Relaxed structures from a DFT study of Mg on Ru's site at the basal ⟨a⟩ edge dislocation in Ru (P63/mmc)

They can include metastable forms and reference structures, such as a clean host or a free molecule. Learned potentials proposed many of the starting structures, and made any amorphous part.

The defect in the dipole's cell (MgRu743), relaxed in PBEsol with the first 504 atoms held:
744
Lattice="41.8698 0 0 0.0729 25.5336 2.3305 0 0 9.3219" pbc="T T T"
Ru 9.901 5.577 0.554
Ru 4.471 1.298 0.74
Ru 15.733 1.311 0.733
Ru 7.262 1.406 0.698
Ru 10.095 1.443 0.69
Ru 12.938 1.419 0.696
Ru 4.173 5.471 0.749
Ru 16.022 5.474 0.738
Ru 7.103 5.578 0.681
Ru 13.245 5.621 0.669
Ru 37.989 0.869 0.803
Ru 40.768 1.008 0.784
Ru 1.676 1.15 0.764
Ru 18.534 1.159 0.763
Ru 32.416 4.92 0.789
Ru 26.981 4.971 0.786
Ru 35.134 4.976 0.785
Ru 24.264 5.072 0.781
Ru 37.849 5.077 0.781
Ru 21.541 5.201 0.775
Ru 40.57 5.202 0.775
Ru 1.43 5.335 0.768
Ru 18.815 5.339 0.767
Ru 8.628 3.496 1.405
Ru 11.547 3.532 1.365
Ru 0.19 3.17 1.537
Ru 20.036 3.173 1.536
Ru 2.963 3.311 1.514
Ru 17.249 3.324 1.504
Ru 5.788 3.47 1.456
Ru 14.428 3.473 1.461
Ru 31.063 7.032 1.546
Ru 25.691 7.139 1.548
Ru 28.376 7.061 1.546
Ru 33.751 7.065 1.547
Ru 36.436 7.144 1.549
Ru 36.339 11.405 1.531
Ru 38.963 11.541 1.546
Ru 36.548 2.911 1.566
Ru 22.799 3.031 1.552
Ru 39.3 3.033 1.553
Ru 23.013 7.254 1.551
Ru 39.115 7.257 1.551
Ru 20.35 7.39 1.56
Ru 41.782 7.389 1.557
Ru 2.553 7.53 1.575
Ru 17.712 7.539 1.58
Ru 5.15 7.698 1.622
Ru 15.136 7.723 1.636
Ru 20.576 11.691 1.563
Ru 41.578 11.687 1.561
Ru 2.316 11.837 1.58
Ru 17.971 11.848 1.583
Ru 4.92 11.984 1.602
Ru 15.368 11.998 1.605
Ru 7.533 12.089 1.621
Ru 10.146 12.115 1.636
Ru 12.755 12.094 1.623
Ru 41.43 16 1.55
Ru 2.19 16.139 1.56
Ru 18.112 16.15 1.561
Ru 4.835 16.262 1.568
Ru 7.493 16.35 1.574
Ru 15.468 16.273 1.569
Ru 10.153 16.38 1.577
Ru 12.812 16.356 1.575
Ru 7.663 7.888 1.708
Ru 12.62 7.874 1.74
Ru 10.159 7.818 1.769
Ru 11.422 5.6 2.842
Ru 8.68 5.588 2.918
Ru 8.665 1.425 3.028
Ru 11.523 1.447 3.008
Ru 14.332 1.374 3.049
Ru 5.598 5.536 3.048
Ru 39.378 0.937 3.123
Ru 0.287 1.079 3.105
Ru 19.927 1.083 3.104
Ru 3.072 1.224 3.084
Ru 17.135 1.235 3.081
Ru 5.876 1.366 3.051
Ru 28.34 4.937 3.118
Ru 31.057 4.91 3.119
Ru 33.775 4.941 3.117
Ru 25.622 5.018 3.114
Ru 36.492 5.023 3.114
Ru 22.904 5.135 3.109
Ru 39.209 5.138 3.109
Ru 0.062 5.268 3.103
Ru 20.179 5.269 3.102
Ru 2.804 5.402 3.094
Ru 17.424 5.408 3.087
Ru 14.637 5.551 3.055
Ru 28.409 9.181 3.082
Ru 31.069 9.156 3.08
Ru 33.728 9.185 3.083
Ru 25.753 9.265 3.088
Ru 36.386 9.271 3.089
Ru 23.11 9.389 3.096
Ru 39.031 9.393 3.096
Ru 20.483 9.535 3.108
Ru 41.662 9.532 3.106
Ru 2.405 9.682 3.123
Ru 17.877 9.694 3.126
Ru 38.906 13.695 3.076
Ru 20.646 13.848 3.094
Ru 41.514 13.845 3.095
Ru 2.259 13.991 3.11
Ru 18.035 14.002 3.112
Ru 4.883 14.128 3.126
Ru 15.413 14.139 3.127
Ru 7.516 14.218 3.138
Ru 12.781 14.225 3.141
Ru 10.149 14.255 3.145
Ru 41.309 18.143 3.099
Ru 2.106 18.274 3.105
Ru 18.208 18.285 3.106
Ru 4.784 18.389 3.108
Ru 15.529 18.399 3.109
Ru 7.47 18.469 3.11
Ru 10.157 18.503 3.111
Ru 12.845 18.476 3.11
Ru 41.029 22.362 3.119
Ru 1.918 22.499 3.104
Ru 18.419 22.509 3.104
Ru 4.67 22.621 3.091
Ru 15.664 22.633 3.09
Ru 7.418 22.709 3.08
Ru 10.166 22.745 3.076
Ru 12.916 22.717 3.08
Ru 4.992 9.849 3.151
Ru 15.295 9.866 3.158
Ru 7.577 9.971 3.202
Ru 10.145 9.992 3.228
Ru 12.716 9.982 3.209
Ru 10.095 3.496 3.707
Ru 12.965 3.523 3.729
Ru 4.374 3.387 3.818
Ru 15.847 3.402 3.819
Ru 7.219 3.535 3.766
Ru 6.004 24.78 3.836
Ru 14.339 24.794 3.835
Ru 8.776 24.852 3.818
Ru 11.563 24.857 3.816
Ru 37.924 2.969 3.89
Ru 21.42 3.101 3.875
Ru 40.679 3.101 3.876
Ru 1.574 3.241 3.858
Ru 18.645 3.248 3.851
Ru 29.719 7.038 3.877
Ru 32.407 7.041 3.877
Ru 27.032 7.095 3.877
Ru 35.094 7.098 3.878
Ru 24.351 7.192 3.88
Ru 37.776 7.198 3.88
Ru 21.679 7.32 3.885
Ru 40.451 7.322 3.884
Ru 1.236 7.458 3.894
Ru 19.028 7.463 3.896
Ru 3.858 7.61 3.922
Ru 16.419 7.627 3.931
Ru 37.652 11.47 3.869
Ru 21.881 11.614 3.884
Ru 40.271 11.614 3.884
Ru 1.012 11.762 3.901
Ru 19.273 11.769 3.903
Ru 3.618 11.914 3.922
Ru 16.671 11.926 3.925
Ru 6.225 12.043 3.942
Ru 14.065 12.057 3.946
Ru 40.121 15.926 3.873
Ru 0.873 16.07 3.886
Ru 19.427 16.079 3.886
Ru 3.511 16.205 3.895
Ru 16.792 16.215 3.895
Ru 6.163 16.311 3.901
Ru 14.141 16.321 3.902
Ru 8.823 16.374 3.906
Ru 11.482 16.376 3.906
Ru 0.649 20.329 3.881
Ru 3.369 20.455 3.876
Ru 16.955 20.466 3.876
Ru 6.086 20.557 3.871
Ru 8.803 20.618 3.868
Ru 11.521 20.618 3.868
Ru 14.239 20.567 3.871
Ru 39.541 24.381 3.892
Ru 0.451 24.524 3.873
Ru 19.899 24.53 3.872
Ru 3.228 24.663 3.855
Ru 17.116 24.674 3.852
Ru 6.408 7.809 3.983
Ru 13.884 7.835 4.021
Ru 8.841 12.116 3.961
Ru 11.449 12.112 3.962
Ru 8.9 7.882 4.086
Ru 11.399 7.853 4.086
Ru 10.269 5.571 5.209
Ru 13.051 5.58 5.301
Ru 40.768 1.008 5.445
Ru 1.677 1.151 5.426
Ru 18.533 1.158 5.423
Ru 4.471 1.296 5.399
Ru 15.732 1.314 5.398
Ru 7.263 1.408 5.362
Ru 10.099 1.441 5.35
Ru 12.938 1.415 5.354
Ru 32.417 4.917 5.449
Ru 26.981 4.971 5.446
Ru 35.133 4.976 5.447
Ru 24.264 5.072 5.442
Ru 37.85 5.078 5.442
Ru 21.542 5.2 5.436
Ru 40.57 5.203 5.437
Ru 1.424 5.335 5.429
Ru 18.805 5.34 5.428
Ru 4.2 5.466 5.408
Ru 16.055 5.485 5.403
Ru 6.974 5.611 5.356
Ru 27.08 9.217 5.416
Ru 29.738 9.161 5.411
Ru 32.398 9.161 5.412
Ru 35.058 9.222 5.416
Ru 24.429 9.324 5.422
Ru 37.711 9.328 5.423
Ru 21.794 9.461 5.431
Ru 40.349 9.462 5.431
Ru 1.101 9.605 5.444
Ru 19.177 9.613 5.447
Ru 40.21 13.77 5.416
Ru 0.951 13.918 5.433
Ru 19.341 13.926 5.434
Ru 3.57 14.062 5.449
Ru 0.77 18.21 5.434
Ru 3.444 18.335 5.437
Ru 16.87 18.346 5.438
Ru 6.126 18.435 5.439
Ru 14.188 18.442 5.44
Ru 8.813 18.493 5.441
Ru 11.502 18.498 5.441
Ru 0.54 22.431 5.442
Ru 3.295 22.563 5.428
Ru 17.041 22.574 5.428
Ru 6.044 22.671 5.416
Ru 8.793 22.734 5.408
Ru 11.54 22.739 5.406
Ru 14.29 22.681 5.415
Ru 37.99 0.869 5.463
Ru 3.703 9.761 5.466
Ru 16.585 9.782 5.469
Ru 6.28 9.925 5.505
Ru 14.003 9.938 5.516
Ru 16.725 14.076 5.45
Ru 6.198 14.183 5.463
Ru 8.833 14.246 5.474
Ru 14.098 14.19 5.466
Ru 11.465 14.251 5.474
Ru 8.864 9.995 5.552
Ru 11.425 9.997 5.553
Ru 8.654 3.524 6.037
Ru 5.778 3.46 6.131
Ru 11.563 3.492 6.06
Ru 14.411 3.491 6.104
Ru 10.173 24.868 6.145
Ru 36.549 2.911 6.227
Ru 22.8 3.03 6.213
Ru 39.301 3.033 6.214
Ru 0.189 3.17 6.199
Ru 20.034 3.174 6.195
Ru 2.968 3.313 6.171
Ru 17.253 3.323 6.17
Ru 31.063 7.032 6.207
Ru 25.691 7.139 6.209
Ru 28.375 7.061 6.207
Ru 33.75 7.065 6.208
Ru 36.436 7.144 6.209
Ru 23.013 7.254 6.212
Ru 39.115 7.258 6.212
Ru 20.35 7.39 6.219
Ru 41.782 7.389 6.219
Ru 2.556 7.528 6.234
Ru 17.717 7.541 6.242
Ru 36.338 11.404 6.192
Ru 38.963 11.541 6.207
Ru 20.576 11.691 6.224
Ru 41.578 11.687 6.222
Ru 2.316 11.837 6.241
Ru 17.971 11.849 6.244
Ru 41.43 15.999 6.211
Ru 2.19 16.139 6.221
Ru 18.112 16.15 6.222
Ru 4.835 16.262 6.229
Ru 7.493 16.349 6.235
Ru 15.468 16.273 6.23
Ru 10.152 16.38 6.238
Ru 12.812 16.356 6.235
Ru 41.158 20.264 6.215
Ru 2.01 20.394 6.209
Ru 18.316 20.404 6.209
Ru 4.727 20.509 6.204
Ru 15.597 20.52 6.204
Ru 7.445 20.594 6.2
Ru 10.162 20.626 6.198
Ru 12.879 20.6 6.2
Ru 40.931 24.453 6.213
Ru 1.84 24.595 6.194
Ru 18.507 24.604 6.193
Ru 4.617 24.726 6.174
Ru 15.727 24.736 6.174
Ru 7.388 24.823 6.159
Ru 12.949 24.831 6.153
Ru 5.148 7.696 6.282
Ru 15.139 7.734 6.302
Ru 4.92 11.984 6.263
Ru 15.369 11.998 6.266
Ru 7.533 12.088 6.28
Ru 10.145 12.115 6.297
Ru 12.755 12.094 6.286
Ru 10.139 7.82 6.431
Ru 7.669 7.877 6.381
Ru 12.633 7.89 6.387
Ru 8.727 5.606 7.514
Ru 11.46 5.591 7.553
Ru 3.073 1.223 7.745
Ru 17.135 1.237 7.741
Ru 5.872 1.363 7.715
Ru 8.673 1.441 7.674
Ru 11.529 1.432 7.689
Ru 14.325 1.382 7.705
Ru 5.578 5.539 7.727
Ru 14.614 5.551 7.693
Ru 28.409 9.181 7.743
Ru 31.068 9.156 7.74
Ru 33.728 9.184 7.744
Ru 25.753 9.266 7.749
Ru 38.906 13.695 7.737
Ru 7.418 22.709 7.742
Ru 10.167 22.744 7.737
Ru 12.915 22.716 7.74
Ru 39.378 0.937 7.785
Ru 0.286 1.079 7.766
Ru 19.926 1.083 7.765
Ru 28.34 4.937 7.779
Ru 31.057 4.91 7.78
Ru 33.775 4.941 7.779
Ru 25.622 5.018 7.775
Ru 36.492 5.023 7.775
Ru 22.904 5.135 7.77
Ru 39.209 5.138 7.77
Ru 0.06 5.268 7.764
Ru 20.178 5.269 7.763
Ru 2.807 5.401 7.752
Ru 17.427 5.41 7.752
Ru 36.386 9.271 7.75
Ru 23.109 9.389 7.757
Ru 39.031 9.393 7.757
Ru 20.483 9.535 7.768
Ru 41.662 9.532 7.768
Ru 2.405 9.682 7.783
Ru 17.878 9.694 7.788
Ru 4.992 9.846 7.812
Ru 15.296 9.871 7.82
Ru 20.646 13.849 7.755
Ru 41.515 13.844 7.756
Ru 2.259 13.991 7.771
Ru 18.035 14.002 7.772
Ru 4.883 14.127 7.786
Ru 15.413 14.14 7.789
Ru 7.516 14.219 7.8
Ru 12.781 14.225 7.801
Ru 10.149 14.255 7.806
Ru 41.309 18.143 7.761
Ru 2.105 18.275 7.767
Ru 18.207 18.285 7.767
Ru 4.785 18.389 7.769
Ru 15.53 18.399 7.77
Ru 7.469 18.47 7.771
Ru 10.158 18.503 7.772
Ru 12.845 18.476 7.771
Ru 41.028 22.362 7.781
Ru 1.919 22.499 7.765
Ru 18.419 22.508 7.765
Ru 4.671 22.622 7.751
Ru 15.664 22.633 7.752
Ru 7.572 9.978 7.861
Ru 10.147 9.992 7.889
Ru 12.711 9.979 7.872
Ru 7.233 3.523 8.403
Ru 10.09 3.501 8.373
Ru 12.978 3.547 8.415
Ru 21.419 3.101 8.536
Ru 40.678 3.101 8.538
Ru 1.576 3.241 8.517
Ru 18.647 3.249 8.515
Ru 4.365 3.387 8.488
Ru 15.836 3.402 8.469
Ru 29.719 7.039 8.538
Ru 32.407 7.04 8.538
Ru 27.032 7.094 8.539
Ru 35.094 7.1 8.539
Ru 24.351 7.193 8.541
Ru 37.776 7.197 8.541
Ru 21.679 7.32 8.545
Ru 40.451 7.322 8.545
Ru 37.652 11.469 8.53
Ru 21.881 11.613 8.545
Ru 40.271 11.614 8.545
Ru 40.12 15.926 8.534
Ru 0.873 16.071 8.547
Ru 19.428 16.078 8.547
Ru 0.649 20.33 8.542
Ru 3.37 20.455 8.537
Ru 16.956 20.466 8.537
Ru 6.086 20.557 8.532
Ru 8.803 20.615 8.529
Ru 11.521 20.622 8.529
Ru 14.238 20.566 8.532
Ru 0.45 24.524 8.534
Ru 19.899 24.531 8.533
Ru 3.229 24.663 8.515
Ru 17.116 24.675 8.513
Ru 6.003 24.781 8.498
Ru 8.778 24.85 8.479
Ru 14.338 24.793 8.495
Ru 11.565 24.858 8.479
Ru 37.923 2.969 8.551
Ru 1.237 7.458 8.554
Ru 19.03 7.463 8.559
Ru 3.858 7.607 8.583
Ru 16.42 7.631 8.595
Ru 1.012 11.762 8.562
Ru 19.273 11.769 8.564
Ru 3.618 11.912 8.583
Ru 16.671 11.928 8.587
Ru 6.224 12.047 8.604
Ru 8.841 12.112 8.62
Ru 11.449 12.118 8.625
Ru 14.064 12.053 8.607
Ru 3.511 16.204 8.556
Ru 16.792 16.216 8.557
Ru 6.163 16.312 8.562
Ru 14.141 16.32 8.564
Ru 8.823 16.373 8.567
Ru 11.483 16.377 8.567
Ru 39.541 24.382 8.554
Ru 6.411 7.811 8.66
Ru 13.888 7.837 8.66
Ru 8.905 7.877 8.739
Ru 11.405 7.865 8.753
Ru 27.08 9.218 10.076
Ru 29.738 9.159 10.072
Ru 32.398 9.162 10.073
Ru 35.058 9.221 10.077
Ru 24.429 9.323 10.083
Ru 37.71 9.328 10.084
Ru 21.794 9.461 10.093
Ru 40.349 9.461 10.092
Ru 1.102 9.605 10.105
Ru 19.177 9.613 10.107
Ru 3.701 9.763 10.126
Ru 16.581 9.779 10.133
Ru 40.21 13.77 10.077
Ru 0.951 13.918 10.094
Ru 19.341 13.926 10.095
Ru 3.57 14.063 10.11
Ru 16.725 14.075 10.112
Ru 6.198 14.181 10.124
Ru 8.833 14.248 10.134
Ru 11.465 14.249 10.136
Ru 14.098 14.192 10.126
Ru 0.77 18.21 10.094
Ru 3.444 18.335 10.098
Ru 16.87 18.346 10.099
Ru 6.126 18.434 10.101
Ru 14.188 18.444 10.101
Ru 8.813 18.495 10.102
Ru 11.502 18.497 10.102
Ru 0.54 22.431 10.102
Ru 3.295 22.563 10.089
Ru 17.041 22.575 10.089
Ru 6.044 22.671 10.077
Ru 8.793 22.735 10.068
Ru 11.541 22.739 10.069
Ru 14.289 22.68 10.076
Ru 6.283 9.923 10.167
Ru 14.004 9.938 10.177
Ru 8.863 10.001 10.21
Ru 11.424 9.991 10.218
Ru 4.617 24.724 10.837
Ru 15.725 24.739 10.833
Ru 7.392 24.823 10.816
Ru 12.953 24.833 10.817
Ru 10.167 24.869 10.807
Ru 41.159 20.264 10.876
Ru 2.01 20.394 10.87
Ru 18.316 20.404 10.87
Ru 4.728 20.509 10.865
Ru 15.597 20.52 10.865
Ru 7.445 20.593 10.861
Ru 10.162 20.626 10.859
Ru 12.88 20.6 10.861
Ru 40.932 24.453 10.874
Ru 1.84 24.595 10.855
Ru 18.506 24.604 10.854
Ru 26.893 0.722 0.813
Ru 29.662 0.652 0.818
Ru 32.445 0.67 0.822
Ru 35.221 0.759 0.813
Ru 24.105 0.863 0.798
Ru 21.319 1.011 0.782
Ru 29.698 4.915 0.785
Ru 28.436 11.305 1.522
Ru 31.071 11.274 1.518
Ru 33.707 11.309 1.525
Ru 25.805 11.393 1.533
Ru 23.184 11.536 1.548
Ru 28.489 15.537 1.476
Ru 31.068 15.509 1.465
Ru 33.639 15.562 1.489
Ru 25.916 15.667 1.509
Ru 36.215 15.705 1.521
Ru 23.337 15.844 1.538
Ru 38.811 15.854 1.539
Ru 28.31 2.81 1.57
Ru 31.051 2.784 1.572
Ru 33.798 2.824 1.569
Ru 25.561 2.899 1.562
Ru 20.734 16.004 1.552
Ru 28.457 13.427 3.048
Ru 31.071 13.397 3.04
Ru 28.566 17.61 2.988
Ru 31.033 17.614 2.951
Ru 33.529 17.67 3.008
Ru 26.064 17.816 3.033
Ru 28.282 0.68 3.148
Ru 33.834 0.714 3.146
Ru 25.499 0.792 3.135
Ru 36.609 0.816 3.136
Ru 22.712 0.937 3.12
Ru 33.688 13.446 3.05
Ru 25.845 13.535 3.059
Ru 36.298 13.555 3.063
Ru 23.247 13.69 3.078
Ru 36.054 17.856 3.061
Ru 23.494 17.999 3.084
Ru 38.664 18.003 3.089
Ru 20.865 18.149 3.098
Ru 23.952 22.221 3.137
Ru 38.273 22.225 3.134
Ru 21.179 22.368 3.117
Ru 31.051 0.653 3.154
Ru 32.632 21.989 3.2
Ru 26.8 22.051 3.178
Ru 35.484 22.093 3.172
Ru 29.701 21.986 3.254
Ru 29.784 15.506 3.8
Ru 32.347 15.523 3.799
Ru 27.203 15.586 3.82
Ru 34.93 15.622 3.841
Ru 26.936 2.848 3.895
Ru 29.681 2.786 3.904
Ru 32.424 2.797 3.902
Ru 35.175 2.867 3.897
Ru 24.182 2.962 3.886
Ru 27.119 11.341 3.858
Ru 29.753 11.277 3.853
Ru 32.39 11.286 3.852
Ru 35.024 11.354 3.86
Ru 24.493 11.461 3.87
Ru 24.629 15.758 3.86
Ru 37.513 15.779 3.862
Ru 22.038 15.926 3.875
Ru 25.152 20.064 3.905
Ru 37.073 20.068 3.902
Ru 22.392 20.201 3.888
Ru 39.803 20.195 3.89
Ru 19.673 20.339 3.882
Ru 28.307 24.086 3.945
Ru 31.141 24.076 3.934
Ru 33.968 24.124 3.929
Ru 25.489 24.219 3.905
Ru 36.765 24.25 3.909
Ru 22.682 24.384 3.888
Ru 27.896 19.867 4.004
Ru 34.246 19.965 3.964
Ru 31.475 19.87 4.088
Ru 32.285 17.606 5.294
Ru 27.311 17.679 5.335
Ru 29.785 17.679 5.261
Ru 21.318 1.011 5.443
Ru 29.699 4.911 5.448
Ru 29.765 13.408 5.373
Ru 32.379 13.414 5.377
Ru 27.149 13.473 5.385
Ru 34.994 13.493 5.388
Ru 24.545 13.607 5.399
Ru 37.6 13.625 5.402
Ru 21.946 13.769 5.417
Ru 34.781 17.756 5.363
Ru 24.788 17.912 5.395
Ru 37.356 17.933 5.408
Ru 22.182 18.077 5.423
Ru 39.982 18.072 5.428
Ru 19.537 18.218 5.434
Ru 19.795 22.44 5.441
Ru 26.888 0.732 5.466
Ru 29.666 0.655 5.483
Ru 32.443 0.679 5.481
Ru 35.224 0.766 5.47
Ru 24.104 0.865 5.458
Ru 28.276 21.933 5.549
Ru 31.18 21.995 5.543
Ru 34.064 22.034 5.53
Ru 25.356 22.144 5.482
Ru 36.883 22.16 5.477
Ru 22.565 22.294 5.457
Ru 39.656 22.294 5.457
Ru 28.495 15.541 6.132
Ru 31.061 15.516 6.125
Ru 28.308 2.81 6.232
Ru 31.052 2.784 6.235
Ru 33.8 2.827 6.231
Ru 25.56 2.902 6.222
Ru 28.437 11.305 6.184
Ru 31.071 11.274 6.181
Ru 33.707 11.314 6.186
Ru 25.805 11.396 6.195
Ru 23.184 11.536 6.208
Ru 33.641 15.557 6.157
Ru 25.912 15.661 6.178
Ru 36.221 15.699 6.183
Ru 23.336 15.844 6.198
Ru 38.811 15.853 6.2
Ru 20.733 16.004 6.213
Ru 35.705 20.002 6.246
Ru 23.773 20.132 6.225
Ru 38.433 20.132 6.225
Ru 21.03 20.271 6.215
Ru 26.906 24.137 6.244
Ru 35.373 24.19 6.247
Ru 24.079 24.307 6.226
Ru 38.158 24.318 6.229
Ru 21.291 24.458 6.209
Ru 26.527 19.98 6.257
Ru 32.685 19.963 6.34
Ru 29.717 24.05 6.287
Ru 32.562 24.094 6.263
Ru 29.967 19.905 6.443
Ru 28.585 17.649 7.6
Ru 31.019 17.651 7.608
Ru 33.526 17.67 7.65
Ru 28.455 13.434 7.708
Ru 31.072 13.408 7.703
Ru 33.687 13.442 7.714
Ru 25.847 13.537 7.724
Ru 36.297 13.558 7.725
Ru 23.247 13.69 7.739
Ru 26.065 17.816 7.702
Ru 36.053 17.862 7.726
Ru 23.496 18 7.743
Ru 28.279 0.681 7.808
Ru 31.052 0.652 7.815
Ru 33.838 0.72 7.809
Ru 25.494 0.798 7.796
Ru 36.61 0.817 7.797
Ru 22.711 0.938 7.781
Ru 38.661 18.002 7.752
Ru 20.865 18.149 7.76
Ru 26.771 22.062 7.829
Ru 35.487 22.093 7.823
Ru 23.958 22.221 7.801
Ru 38.273 22.227 7.797
Ru 21.176 22.369 7.778
Ru 29.704 21.939 7.949
Ru 32.655 22.037 7.879
Ru 29.779 15.519 8.447
Ru 24.181 2.963 8.548
Ru 27.119 11.34 8.519
Ru 29.753 11.283 8.51
Ru 32.389 11.283 8.513
Ru 35.024 11.356 8.521
Ru 24.493 11.462 8.531
Ru 32.353 15.525 8.472
Ru 27.203 15.598 8.487
Ru 34.927 15.632 8.502
Ru 24.63 15.76 8.52
Ru 37.512 15.778 8.524
Ru 22.039 15.926 8.537
Ru 22.392 20.202 8.548
Ru 19.674 20.339 8.543
Ru 22.682 24.384 8.548
Ru 29.681 2.776 8.565
Ru 32.424 2.799 8.564
Ru 26.936 2.85 8.558
Ru 35.176 2.867 8.559
Ru 27.912 19.886 8.58
Ru 34.258 19.967 8.596
Ru 25.154 20.062 8.571
Ru 37.073 20.072 8.567
Ru 39.802 20.194 8.55
Ru 28.299 24.102 8.585
Ru 31.138 24.065 8.601
Ru 25.484 24.232 8.565
Ru 33.982 24.15 8.588
Ru 36.765 24.252 8.568
Ru 31.478 19.905 8.682
Ru 29.796 17.591 9.896
Ru 29.765 13.403 10.035
Ru 32.379 13.416 10.038
Ru 27.15 13.476 10.044
Ru 34.993 13.493 10.049
Ru 27.336 17.722 10.011
Ru 32.246 17.667 9.955
Ru 34.775 17.771 10.022
Ru 24.546 13.608 10.06
Ru 37.599 13.626 10.063
Ru 21.946 13.769 10.078
Ru 24.79 17.91 10.053
Ru 37.349 17.937 10.071
Ru 22.184 18.077 10.084
Ru 39.982 18.071 10.087
Ru 19.538 18.218 10.094
Ru 25.367 22.149 10.146
Ru 36.889 22.159 10.142
Ru 22.557 22.295 10.117
Ru 39.657 22.295 10.116
Ru 19.796 22.44 10.102
Ru 28.173 22.025 10.18
Ru 31.248 22.006 10.227
Ru 34.074 22.054 10.176
Ru 26.505 19.976 10.921
Ru 35.668 20.02 10.906
Ru 23.773 20.134 10.882
Ru 38.447 20.13 10.887
Ru 21.03 20.27 10.876
Ru 29.718 24.028 10.934
Ru 32.577 24.105 10.929
Ru 26.886 24.163 10.913
Ru 35.375 24.192 10.91
Ru 24.078 24.307 10.886
Ru 38.16 24.318 10.89
Ru 21.289 24.459 10.871
Mg 29.669 19.889 11.024
Ru 32.952 19.893 10.991
